Relaxed point defects in Ni17Ti6Si7 (I4mm)

Each is one defect in a periodic cell, named by the atoms that it adds and removes. Nearby atoms may have rearranged, and its site needn't be the most stable one. Unless it was free, the lattice is the bulk crystal's, which may come from another functional.

One Ni vacancy (Ni67Si28Ti24), relaxed in r2SCAN:
119
Lattice="-7.8759 -7.8759 0 7.8759 -7.8759 0 0 0 11.2362" pbc="T T T"
Si 0 -11.822 0.018
Si -3.946 -7.876 0.018
Si 3.946 -7.876 0.018
Ti -6.286 -6.286 -0.001
Ti 6.286 -6.286 -0.001
Si -3.938 -3.938 0.018
Si 0 -3.93 0.018
Si 3.938 -3.938 0.018
Ti -1.59 -1.59 -0.001
Ti 1.59 -1.59 -0.001
Ni 0 -7.876 0.509
Ni -2.079 -11.813 1.333
Ni 2.079 -11.813 1.333
Ni -3.937 -9.955 1.333
Ni 3.937 -9.955 1.333
Ni -3.937 -5.797 1.333
Ni 3.937 -5.797 1.333
Ni -2.079 -3.939 1.333
Ni 2.079 -3.939 1.333
Ni 0 -13.139 1.856
Ni 0 -10.43 1.851
Ni -5.263 -7.876 1.856
Ni -2.554 -7.876 1.851
Ni 2.554 -7.876 1.851
Ni 5.263 -7.876 1.856
Ni 0 -5.322 1.851
Ni 0 -2.613 1.856
Ti 0 0 2.27
Si -1.994 -9.87 2.802
Si 1.994 -9.87 2.802
Ti 0 -7.876 2.759
Si -5.903 -5.903 2.783
Si -1.994 -5.882 2.802
Si 1.994 -5.882 2.802
Si 5.903 -5.903 2.783
Si -1.973 -1.973 2.783
Si 1.973 -1.973 2.783
Ti -3.938 -3.938 3.328
Ti 3.938 -3.938 3.328
Ni -1.292 -11.822 3.733
Ni 1.292 -11.822 3.733
Ni -3.946 -9.168 3.733
Ni 3.946 -9.168 3.733
Ni -3.946 -6.583 3.733
Ni 3.946 -6.583 3.733
Ni -1.292 -3.93 3.733
Ni 1.292 -3.93 3.733
Ni 0 -13.908 4.258
Ni 0 -9.772 4.327
Ni -6.032 -7.876 4.258
Ni -1.896 -7.876 4.327
Ni 1.896 -7.876 4.327
Ni 6.032 -7.876 4.258
Ni 0 -5.98 4.327
Ni 0 -1.844 4.258
Ti -5.606 -5.606 5.547
Ti 5.606 -5.606 5.547
Ti -2.27 -2.27 5.547
Ti 2.27 -2.27 5.547
Si 0 -11.835 5.634
Ti -2.279 -10.155 5.572
Ti 2.279 -10.155 5.572
Si -3.959 -7.876 5.634
Si 0 -7.876 5.641
Si 3.959 -7.876 5.634
Ti -2.279 -5.597 5.572
Ti 2.279 -5.597 5.572
Si 0 -3.917 5.634
Si 0 0 5.611
Ni -3.938 -3.938 6.117
Ni 3.938 -3.938 6.117
Ni 0 -13.894 6.934
Ni -6.018 -7.876 6.934
Ni 6.018 -7.876 6.934
Ni 0 -1.858 6.934
Ni 0 -9.743 6.952
Ni -1.867 -7.876 6.952
Ni 1.867 -7.876 6.952
Ni 0 -6.009 6.952
Ni -1.371 -11.82 7.477
Ni 1.371 -11.82 7.477
Ni -3.944 -9.247 7.477
Ni 3.944 -9.247 7.477
Ni -3.944 -6.505 7.477
Ni 3.944 -6.505 7.477
Ni -1.371 -3.932 7.477
Ni 1.371 -3.932 7.477
Si -1.952 -9.828 8.422
Si 1.952 -9.828 8.422
Si -5.931 -5.931 8.424
Si -1.952 -5.924 8.422
Si 1.952 -5.924 8.422
Si 5.931 -5.931 8.424
Ti -3.938 -3.938 8.367
Ti 3.938 -3.938 8.367
Si -1.945 -1.945 8.424
Si 1.945 -1.945 8.424
Ti 0 0 8.945
Ti 0 -7.876 8.952
Ni 0 -10.536 9.348
Ni -2.66 -7.876 9.348
Ni 2.66 -7.876 9.348
Ni 0 -5.216 9.348
Ni 0 -13.143 9.37
Ni -5.267 -7.876 9.37
Ni 5.267 -7.876 9.37
Ni 0 -2.609 9.37
Ni -2.046 -11.834 9.953
Ni 2.046 -11.834 9.953
Ni -3.958 -9.922 9.953
Ni 3.958 -9.922 9.953
Ni -3.958 -5.83 9.953
Ni 3.958 -5.83 9.953
Ni -2.046 -3.918 9.953
Ni 2.046 -3.918 9.953
Ti -1.662 -9.538 11.182
Ti 1.662 -9.538 11.182
Ti -1.662 -6.214 11.182
Ti 1.662 -6.214 11.182
